Relaxed structures from a DFT study of the reaction SiH4(g) → SiH3* + H* (dissociative adsorption) at facing atoms of two dimer rows (bare Si and bare Si) on clean Si(001)-2×1

They can include metastable forms and reference structures, such as a clean host or a free molecule. Learned potentials proposed many of the starting structures, and made any amorphous part.

A slab (H36Si113), relaxed in r2SCAN+rVV10 with the first 64 atoms held:
149
Lattice="15.3748 0 0 0 15.3748 0 0 0 25" pbc="T T F"
H 1.922 0.789 6
H 5.766 0.789 6
H 9.609 0.789 6
H 13.453 0.789 6
H 1.922 3.055 6
H 5.766 3.055 6
H 9.609 3.055 6
H 13.453 3.055 6
H 1.922 4.633 6
H 5.766 4.633 6
H 9.609 4.633 6
H 13.453 4.633 6
H 1.922 6.899 6
H 5.766 6.899 6
H 9.609 6.899 6
H 13.453 6.899 6
H 1.922 8.476 6
H 5.766 8.476 6
H 9.609 8.476 6
H 13.453 8.476 6
H 1.922 10.742 6
H 5.766 10.742 6
H 9.609 10.742 6
H 13.453 10.742 6
H 1.922 12.32 6
H 5.766 12.32 6
H 9.609 12.32 6
H 13.453 12.32 6
H 1.922 14.586 6
H 5.766 14.586 6
H 9.609 14.586 6
H 13.453 14.586 6
Si 1.922 1.922 6.968
Si 5.766 1.922 6.968
Si 9.609 1.922 6.968
Si 13.453 1.922 6.968
Si 1.922 5.766 6.968
Si 5.766 5.766 6.968
Si 9.609 5.766 6.968
Si 13.453 5.766 6.968
Si 1.922 9.609 6.968
Si 5.766 9.609 6.968
Si 9.609 9.609 6.968
Si 13.453 9.609 6.968
Si 1.922 13.453 6.968
Si 5.766 13.453 6.968
Si 9.609 13.453 6.968
Si 13.453 13.453 6.968
Si 0 1.922 8.327
Si 3.844 1.922 8.327
Si 7.687 1.922 8.327
Si 11.531 1.922 8.327
Si 0 5.766 8.327
Si 3.844 5.766 8.327
Si 7.687 5.766 8.327
Si 11.531 5.766 8.327
Si 0 9.609 8.327
Si 3.844 9.609 8.327
Si 7.687 9.609 8.327
Si 11.531 9.609 8.327
Si 0 13.453 8.327
Si 3.844 13.453 8.327
Si 7.687 13.453 8.327
Si 11.531 13.453 8.327
Si 3.861 0 9.685
Si 7.623 0 9.683
Si 11.549 0 9.685
Si 15.314 0 9.683
Si 3.906 3.844 9.685
Si 7.669 3.844 9.688
Si 11.595 3.844 9.682
Si 15.359 3.842 9.682
Si 3.859 7.687 9.684
Si 7.622 7.687 9.681
Si 11.548 7.687 9.684
Si 15.309 7.687 9.678
Si 3.906 11.53 9.685
Si 7.669 11.531 9.688
Si 11.595 11.531 9.682
Si 15.36 11.533 9.682
Si 1.894 0 10.943
Si 9.578 0 10.94
Si 1.949 3.844 10.942
Si 9.64 3.845 10.942
Si 1.887 7.688 10.934
Si 9.577 7.687 10.937
Si 1.949 11.531 10.943
Si 9.641 11.529 10.942
Si 5.737 0 11.145
Si 13.427 0 11.141
Si 5.792 3.845 11.147
Si 13.484 3.842 11.137
Si 5.738 7.687 11.14
Si 13.426 7.687 11.138
Si 5.792 11.53 11.147
Si 13.484 11.532 11.137
Si 1.924 1.922 12.27
Si 9.612 1.922 12.268
Si 1.916 5.767 12.258
Si 9.612 5.769 12.269
Si 1.916 9.609 12.258
Si 9.612 9.605 12.269
Si 1.925 13.454 12.27
Si 9.612 13.452 12.269
Si 13.459 1.923 12.548
Si 13.467 5.763 12.542
Si 13.467 9.611 12.542
Si 13.459 13.452 12.547
Si 5.764 1.921 12.556
Si 5.761 5.771 12.555
Si 5.761 9.604 12.556
Si 5.765 13.453 12.556
Si 0.11 1.817 13.803
Si 7.796 1.813 13.805
Si 3.736 2.031 13.811
Si 11.432 2.029 13.8
Si 3.711 5.677 13.776
Si 11.441 5.655 13.792
Si 0.111 5.886 13.803
Si 7.796 5.874 13.805
Si 0.111 9.487 13.804
Si 7.796 9.5 13.806
Si 3.711 9.699 13.777
Si 11.44 9.722 13.792
Si 3.737 13.346 13.812
Si 11.432 13.346 13.8
Si 0.11 13.556 13.804
Si 7.796 13.56 13.805
Si 2.843 0.001 14.543
Si 10.553 0 14.538
Si 8.683 3.843 14.535
Si 0.99 3.855 14.527
Si 10.579 7.688 14.525
Si 0.99 11.518 14.527
Si 8.683 11.53 14.535
Si 2.897 7.688 14.691
Si 3.213 3.865 15.244
Si 3.213 11.512 15.244
Si 0.619 -0.001 15.264
Si 8.329 -0.001 15.261
Si 10.908 3.846 15.255
Si 0.579 7.686 15.314
Si 8.359 7.687 15.256
Si 10.909 11.529 15.256
H 5.576 6.444 16.253
H 5.573 8.933 16.267
H 3.508 7.686 16.394
Si 5.012 7.685 16.814
H 4.956 7.677 18.292

A slab (H36Si113), relaxed in r2SCAN+rVV10 with the first 64 atoms held:
149
Lattice="15.3748 0 0 0 15.3748 0 0 0 25" pbc="T T F"
H 1.922 0.789 6
H 5.766 0.789 6
H 9.609 0.789 6
H 13.453 0.789 6
H 1.922 3.055 6
H 5.766 3.055 6
H 9.609 3.055 6
H 13.453 3.055 6
H 1.922 4.633 6
H 5.766 4.633 6
H 9.609 4.633 6
H 13.453 4.633 6
H 1.922 6.899 6
H 5.766 6.899 6
H 9.609 6.899 6
H 13.453 6.899 6
H 1.922 8.476 6
H 5.766 8.476 6
H 9.609 8.476 6
H 13.453 8.476 6
H 1.922 10.742 6
H 5.766 10.742 6
H 9.609 10.742 6
H 13.453 10.742 6
H 1.922 12.32 6
H 5.766 12.32 6
H 9.609 12.32 6
H 13.453 12.32 6
H 1.922 14.586 6
H 5.766 14.586 6
H 9.609 14.586 6
H 13.453 14.586 6
Si 1.922 1.922 6.968
Si 5.766 1.922 6.968
Si 9.609 1.922 6.968
Si 13.453 1.922 6.968
Si 1.922 5.766 6.968
Si 5.766 5.766 6.968
Si 9.609 5.766 6.968
Si 13.453 5.766 6.968
Si 1.922 9.609 6.968
Si 5.766 9.609 6.968
Si 9.609 9.609 6.968
Si 13.453 9.609 6.968
Si 1.922 13.453 6.968
Si 5.766 13.453 6.968
Si 9.609 13.453 6.968
Si 13.453 13.453 6.968
Si 0 1.922 8.327
Si 3.844 1.922 8.327
Si 7.687 1.922 8.327
Si 11.531 1.922 8.327
Si 0 5.766 8.327
Si 3.844 5.766 8.327
Si 7.687 5.766 8.327
Si 11.531 5.766 8.327
Si 0 9.609 8.327
Si 3.844 9.609 8.327
Si 7.687 9.609 8.327
Si 11.531 9.609 8.327
Si 0 13.453 8.327
Si 3.844 13.453 8.327
Si 7.687 13.453 8.327
Si 11.531 13.453 8.327
Si 3.861 0 9.686
Si 7.623 0 9.683
Si 11.549 0 9.685
Si 15.314 0 9.683
Si 3.906 3.844 9.685
Si 7.669 3.844 9.688
Si 11.595 3.844 9.682
Si 15.359 3.842 9.682
Si 3.859 7.687 9.684
Si 7.622 7.687 9.681
Si 11.548 7.687 9.684
Si 15.309 7.687 9.678
Si 3.906 11.53 9.685
Si 7.669 11.531 9.688
Si 11.595 11.531 9.682
Si 15.36 11.533 9.682
Si 1.894 0 10.943
Si 9.578 0 10.94
Si 1.949 3.844 10.943
Si 9.64 3.844 10.942
Si 1.887 7.687 10.934
Si 9.577 7.687 10.937
Si 1.949 11.531 10.943
Si 9.641 11.53 10.942
Si 5.737 0 11.145
Si 13.427 0 11.141
Si 5.792 3.845 11.148
Si 13.484 3.843 11.137
Si 5.738 7.687 11.14
Si 13.426 7.687 11.138
Si 5.792 11.53 11.148
Si 13.484 11.532 11.137
Si 1.924 1.922 12.27
Si 9.612 1.921 12.268
Si 1.916 5.767 12.258
Si 9.611 5.769 12.269
Si 1.916 9.608 12.258
Si 9.612 9.605 12.269
Si 1.925 13.453 12.271
Si 9.612 13.453 12.269
Si 13.459 1.923 12.547
Si 13.466 5.763 12.542
Si 13.467 9.611 12.542
Si 13.459 13.451 12.547
Si 5.765 1.921 12.557
Si 5.761 5.77 12.555
Si 5.761 9.604 12.555
Si 5.765 13.454 12.556
Si 0.11 1.819 13.803
Si 7.797 1.812 13.806
Si 3.737 2.031 13.811
Si 11.431 2.03 13.8
Si 3.711 5.676 13.776
Si 11.44 5.654 13.792
Si 0.111 5.888 13.804
Si 7.796 5.873 13.806
Si 0.112 9.486 13.804
Si 7.796 9.499 13.806
Si 3.712 9.699 13.776
Si 11.44 9.722 13.793
Si 3.737 13.346 13.812
Si 11.432 13.345 13.8
Si 0.109 13.555 13.804
Si 7.797 13.561 13.806
Si 2.844 0.001 14.543
Si 10.553 0 14.538
Si 8.683 3.842 14.535
Si 0.99 3.856 14.527
Si 10.579 7.688 14.525
Si 0.99 11.518 14.527
Si 8.683 11.53 14.535
Si 2.898 7.688 14.69
Si 3.213 3.865 15.244
Si 3.213 11.511 15.244
Si 0.619 0 15.26
Si 8.33 -0.001 15.264
Si 10.908 3.847 15.256
Si 0.581 7.687 15.315
Si 8.359 7.686 15.257
Si 10.908 11.529 15.256
H 5.576 6.445 16.259
H 5.573 8.934 16.27
H 3.508 7.686 16.395
Si 5.011 7.686 16.817
H 4.952 7.679 18.295

A slab (H36Si113), relaxed in r2SCAN+rVV10 with the first 64 atoms held:
149
Lattice="15.3748 0 0 0 15.3748 0 0 0 25" pbc="T T F"
H 1.922 0.789 6
H 5.766 0.789 6
H 9.609 0.789 6
H 13.453 0.789 6
H 1.922 3.055 6
H 5.766 3.055 6
H 9.609 3.055 6
H 13.453 3.055 6
H 1.922 4.633 6
H 5.766 4.633 6
H 9.609 4.633 6
H 13.453 4.633 6
H 1.922 6.899 6
H 5.766 6.899 6
H 9.609 6.899 6
H 13.453 6.899 6
H 1.922 8.476 6
H 5.766 8.476 6
H 9.609 8.476 6
H 13.453 8.476 6
H 1.922 10.742 6
H 5.766 10.742 6
H 9.609 10.742 6
H 13.453 10.742 6
H 1.922 12.32 6
H 5.766 12.32 6
H 9.609 12.32 6
H 13.453 12.32 6
H 1.922 14.586 6
H 5.766 14.586 6
H 9.609 14.586 6
H 13.453 14.586 6
Si 1.922 1.922 6.968
Si 5.766 1.922 6.968
Si 9.609 1.922 6.968
Si 13.453 1.922 6.968
Si 1.922 5.766 6.968
Si 5.766 5.766 6.968
Si 9.609 5.766 6.968
Si 13.453 5.766 6.968
Si 1.922 9.609 6.968
Si 5.766 9.609 6.968
Si 9.609 9.609 6.968
Si 13.453 9.609 6.968
Si 1.922 13.453 6.968
Si 5.766 13.453 6.968
Si 9.609 13.453 6.968
Si 13.453 13.453 6.968
Si 0 1.922 8.327
Si 3.844 1.922 8.327
Si 7.687 1.922 8.327
Si 11.531 1.922 8.327
Si 0 5.766 8.327
Si 3.844 5.766 8.327
Si 7.687 5.766 8.327
Si 11.531 5.766 8.327
Si 0 9.609 8.327
Si 3.844 9.609 8.327
Si 7.687 9.609 8.327
Si 11.531 9.609 8.327
Si 0 13.453 8.327
Si 3.844 13.453 8.327
Si 7.687 13.453 8.327
Si 11.531 13.453 8.327
Si 3.859 0 9.685
Si 7.622 0 9.682
Si 11.55 0 9.687
Si 15.314 0 9.684
Si 3.905 3.845 9.684
Si 7.67 3.845 9.687
Si 11.596 3.844 9.683
Si 15.359 3.842 9.684
Si 3.86 7.687 9.683
Si 7.623 7.687 9.68
Si 11.549 7.687 9.684
Si 15.309 7.687 9.678
Si 3.904 11.53 9.684
Si 7.67 11.53 9.687
Si 11.596 11.531 9.683
Si 15.358 11.533 9.683
Si 1.894 0 10.946
Si 9.577 0 10.939
Si 1.949 3.844 10.943
Si 9.641 3.845 10.942
Si 1.888 7.687 10.933
Si 9.579 7.687 10.936
Si 1.948 11.532 10.942
Si 9.641 11.53 10.942
Si 5.736 0 11.141
Si 13.427 0 11.145
Si 5.792 3.847 11.143
Si 13.484 3.841 11.141
Si 5.738 7.687 11.138
Si 13.426 7.687 11.14
Si 5.792 11.528 11.143
Si 13.484 11.534 11.141
Si 1.926 1.923 12.272
Si 9.609 1.922 12.266
Si 1.919 5.767 12.26
Si 9.613 5.77 12.269
Si 1.917 9.608 12.255
Si 9.613 9.605 12.268
Si 1.926 13.452 12.273
Si 9.609 13.453 12.267
Si 5.764 1.923 12.549
Si 13.467 5.763 12.545
Si 13.466 9.611 12.545
Si 5.764 13.451 12.548
Si 13.458 1.921 12.555
Si 5.762 5.771 12.552
Si 5.762 9.603 12.551
Si 13.458 13.454 12.555
Si 0.114 1.819 13.809
Si 7.792 1.814 13.8
Si 3.742 2.035 13.808
Si 11.425 2.025 13.803
Si 3.715 5.676 13.778
Si 11.439 5.653 13.795
Si 0.115 5.888 13.805
Si 7.796 5.875 13.803
Si 0.115 9.487 13.802
Si 7.796 9.498 13.802
Si 3.712 9.698 13.771
Si 11.438 9.721 13.795
Si 3.743 13.339 13.809
Si 11.425 13.35 13.804
Si 0.113 13.556 13.81
Si 7.791 13.559 13.8
Si 2.87 -0.001 14.543
Si 10.528 0 14.537
Si 8.677 3.843 14.533
Si 0.995 3.857 14.529
Si 10.575 7.687 14.527
Si 0.994 11.518 14.528
Si 8.677 11.531 14.533
Si 2.901 7.688 14.69
Si 3.219 3.864 15.246
Si 3.218 11.507 15.244
Si 0.647 0 15.258
Si 8.303 -0.001 15.262
Si 10.901 3.843 15.255
Si 0.585 7.688 15.313
Si 8.353 7.687 15.259
Si 10.901 11.531 15.255
H 5.566 8.953 16.243
H 5.575 6.466 16.271
H 3.502 7.7 16.396
Si 5.009 7.714 16.813
H 4.955 7.733 18.292

A slab (H38Si113), relaxed in r2SCAN+rVV10 with the first 64 atoms held:
151
Lattice="15.3748 0 0 0 15.3748 0 0 0 25" pbc="T T F"
H 1.922 0.789 6
H 5.766 0.789 6
H 9.609 0.789 6
H 13.453 0.789 6
H 1.922 3.055 6
H 5.766 3.055 6
H 9.609 3.055 6
H 13.453 3.055 6
H 1.922 4.633 6
H 5.766 4.633 6
H 9.609 4.633 6
H 13.453 4.633 6
H 1.922 6.899 6
H 5.766 6.899 6
H 9.609 6.899 6
H 13.453 6.899 6
H 1.922 8.476 6
H 5.766 8.476 6
H 9.609 8.476 6
H 13.453 8.476 6
H 1.922 10.742 6
H 5.766 10.742 6
H 9.609 10.742 6
H 13.453 10.742 6
H 1.922 12.32 6
H 5.766 12.32 6
H 9.609 12.32 6
H 13.453 12.32 6
H 1.922 14.586 6
H 5.766 14.586 6
H 9.609 14.586 6
H 13.453 14.586 6
Si 1.922 1.922 6.968
Si 5.766 1.922 6.968
Si 9.609 1.922 6.968
Si 13.453 1.922 6.968
Si 1.922 5.766 6.968
Si 5.766 5.766 6.968
Si 9.609 5.766 6.968
Si 13.453 5.766 6.968
Si 1.922 9.609 6.968
Si 5.766 9.609 6.968
Si 9.609 9.609 6.968
Si 13.453 9.609 6.968
Si 1.922 13.453 6.968
Si 5.766 13.453 6.968
Si 9.609 13.453 6.968
Si 13.453 13.453 6.968
Si 0 1.922 8.327
Si 3.844 1.922 8.327
Si 7.687 1.922 8.327
Si 11.531 1.922 8.327
Si 0 5.766 8.327
Si 3.844 5.766 8.327
Si 7.687 5.766 8.327
Si 11.531 5.766 8.327
Si 0 9.609 8.327
Si 3.844 9.609 8.327
Si 7.687 9.609 8.327
Si 11.531 9.609 8.327
Si 0 13.453 8.327
Si 3.844 13.453 8.327
Si 7.687 13.453 8.327
Si 11.531 13.453 8.327
Si 3.86 0 9.689
Si 7.624 0 9.683
Si 11.547 0 9.688
Si 15.311 0 9.682
Si 3.898 3.843 9.686
Si 7.668 3.842 9.687
Si 11.585 3.842 9.684
Si 15.357 3.842 9.686
Si 3.871 7.687 9.678
Si 7.63 7.687 9.678
Si 11.558 7.687 9.678
Si 15.318 7.687 9.677
Si 3.898 11.532 9.686
Si 7.668 11.533 9.687
Si 11.586 11.533 9.684
Si 15.358 11.533 9.686
Si 1.888 0 10.944
Si 9.576 0 10.944
Si 1.903 7.687 10.925
Si 9.589 7.687 10.926
Si 1.944 3.848 10.955
Si 9.631 3.846 10.953
Si 1.945 11.527 10.956
Si 9.633 11.53 10.952
Si 5.74 0 11.146
Si 13.428 -0.001 11.144
Si 5.788 3.839 11.139
Si 13.476 3.838 11.134
Si 5.748 7.687 11.136
Si 13.436 7.687 11.135
Si 5.788 11.536 11.139
Si 13.476 11.536 11.135
Si 1.923 1.92 12.277
Si 9.612 1.919 12.276
Si 1.955 5.779 12.259
Si 9.643 5.776 12.257
Si 1.957 9.595 12.259
Si 9.646 9.6 12.253
Si 1.923 13.456 12.278
Si 9.612 13.456 12.278
Si 5.748 5.761 12.54
Si 13.436 5.758 12.534
Si 5.749 9.613 12.54
Si 13.437 9.616 12.534
Si 5.772 1.92 12.557
Si 13.459 1.921 12.554
Si 5.772 13.454 12.557
Si 13.46 13.453 12.554
Si 0.106 5.803 13.749
Si 0.107 9.571 13.749
Si 7.801 9.568 13.746
Si 0.109 1.804 13.818
Si 7.8 1.804 13.818
Si 3.743 2.02 13.81
Si 11.432 2.021 13.807
Si 3.723 5.711 13.799
Si 11.412 5.708 13.792
Si 7.797 5.807 13.751
Si 3.725 9.661 13.8
Si 11.413 9.665 13.792
Si 3.744 13.355 13.811
Si 11.434 13.352 13.809
Si 0.108 13.57 13.82
Si 7.799 13.57 13.821
Si 10.548 -0.001 14.55
Si 1.038 3.813 14.534
Si 8.724 3.816 14.537
Si 1.038 11.56 14.535
Si 8.725 11.558 14.538
Si 2.849 0 14.552
Si 0.783 7.687 14.999
Si 3.184 7.686 14.978
Si 8.477 7.688 15.009
Si 10.881 7.686 14.965
Si 3.249 3.861 15.234
Si 10.938 3.861 15.229
Si 3.25 11.513 15.232
Si 10.939 11.512 15.229
Si 0.623 0 15.285
Si 8.324 0 15.281
H 0.212 7.686 16.376
H 3.669 7.684 16.389
H 11.385 7.687 16.371
H 6.129 7.884 17.122
Si 7.606 7.742 17.175
H 7.953 6.493 17.9
H 8.178 8.907 17.897

A slab (H36Si113), relaxed in r2SCAN+rVV10 with the first 64 atoms held:
149
Lattice="15.3748 0 0 0 15.3748 0 0 0 25" pbc="T T F"
H 1.922 0.789 6
H 5.766 0.789 6
H 9.609 0.789 6
H 13.453 0.789 6
H 1.922 3.055 6
H 5.766 3.055 6
H 9.609 3.055 6
H 13.453 3.055 6
H 1.922 4.633 6
H 5.766 4.633 6
H 9.609 4.633 6
H 13.453 4.633 6
H 1.922 6.899 6
H 5.766 6.899 6
H 9.609 6.899 6
H 13.453 6.899 6
H 1.922 8.476 6
H 5.766 8.476 6
H 9.609 8.476 6
H 13.453 8.476 6
H 1.922 10.742 6
H 5.766 10.742 6
H 9.609 10.742 6
H 13.453 10.742 6
H 1.922 12.32 6
H 5.766 12.32 6
H 9.609 12.32 6
H 13.453 12.32 6
H 1.922 14.586 6
H 5.766 14.586 6
H 9.609 14.586 6
H 13.453 14.586 6
Si 1.922 1.922 6.968
Si 5.766 1.922 6.968
Si 9.609 1.922 6.968
Si 13.453 1.922 6.968
Si 1.922 5.766 6.968
Si 5.766 5.766 6.968
Si 9.609 5.766 6.968
Si 13.453 5.766 6.968
Si 1.922 9.609 6.968
Si 5.766 9.609 6.968
Si 9.609 9.609 6.968
Si 13.453 9.609 6.968
Si 1.922 13.453 6.968
Si 5.766 13.453 6.968
Si 9.609 13.453 6.968
Si 13.453 13.453 6.968
Si 0 1.922 8.327
Si 3.844 1.922 8.327
Si 7.687 1.922 8.327
Si 11.531 1.922 8.327
Si 0 5.766 8.327
Si 3.844 5.766 8.327
Si 7.687 5.766 8.327
Si 11.531 5.766 8.327
Si 0 9.609 8.327
Si 3.844 9.609 8.327
Si 7.687 9.609 8.327
Si 11.531 9.609 8.327
Si 0 13.453 8.327
Si 3.844 13.453 8.327
Si 7.687 13.453 8.327
Si 11.531 13.453 8.327
Si 3.862 0 9.687
Si 7.624 0 9.681
Si 11.546 0 9.688
Si 15.312 0 9.681
Si 3.898 3.843 9.684
Si 7.668 3.842 9.685
Si 11.582 3.842 9.685
Si 15.358 3.842 9.686
Si 3.869 7.687 9.682
Si 7.634 7.687 9.682
Si 11.556 7.687 9.679
Si 15.32 7.687 9.679
Si 3.898 11.532 9.684
Si 7.669 11.533 9.685
Si 11.582 11.532 9.685
Si 15.358 11.532 9.686
Si 1.891 0 10.94
Si 9.575 0 10.943
Si 1.9 7.688 10.936
Si 9.594 7.687 10.937
Si 1.946 3.847 10.955
Si 9.629 3.844 10.956
Si 1.946 11.528 10.955
Si 9.63 11.532 10.956
Si 5.741 0 11.144
Si 13.428 0 11.142
Si 5.788 3.837 11.133
Si 13.476 3.834 11.132
Si 5.749 7.687 11.137
Si 13.435 7.687 11.133
Si 5.788 11.538 11.134
Si 13.476 11.54 11.132
Si 1.926 1.918 12.273
Si 9.608 1.918 12.276
Si 1.961 5.777 12.269
Si 9.642 5.775 12.267
Si 1.962 9.598 12.269
Si 9.642 9.6 12.265
Si 1.926 13.458 12.273
Si 9.608 13.458 12.277
Si 5.75 5.756 12.534
Si 13.436 5.756 12.527
Si 5.751 9.619 12.535
Si 13.435 9.618 12.528
Si 5.772 1.921 12.554
Si 13.459 1.919 12.553
Si 5.772 13.454 12.553
Si 13.459 13.455 12.552
Si 7.793 9.574 13.75
Si 0.112 1.802 13.812
Si 7.796 1.802 13.818
Si 3.744 2.022 13.806
Si 11.43 2.018 13.803
Si 3.734 5.705 13.802
Si 11.424 5.691 13.794
Si 0.094 5.795 13.755
Si 7.792 5.801 13.752
Si 0.094 9.577 13.756
Si 3.735 9.669 13.803
Si 11.424 9.682 13.794
Si 3.745 13.353 13.806
Si 11.431 13.357 13.805
Si 0.112 13.57 13.812
Si 7.795 13.573 13.82
Si 2.856 0 14.548
Si 10.541 0 14.545
Si 1.037 3.812 14.535
Si 8.719 3.811 14.533
Si 1.038 11.56 14.535
Si 8.719 11.564 14.533
Si 0.812 7.686 14.935
Si 10.858 7.687 14.882
Si 3.208 7.687 14.974
Si 8.476 7.688 15.002
Si 10.932 3.85 15.231
Si 3.252 3.858 15.235
Si 3.252 11.518 15.235
Si 10.932 11.524 15.231
Si 0.63 -0.001 15.276
Si 8.318 0 15.284
H 3.677 7.686 16.389
Si 7.637 7.704 17.18
H 6.153 7.785 17.151
H 8.043 6.462 17.886
H 8.172 8.883 17.908
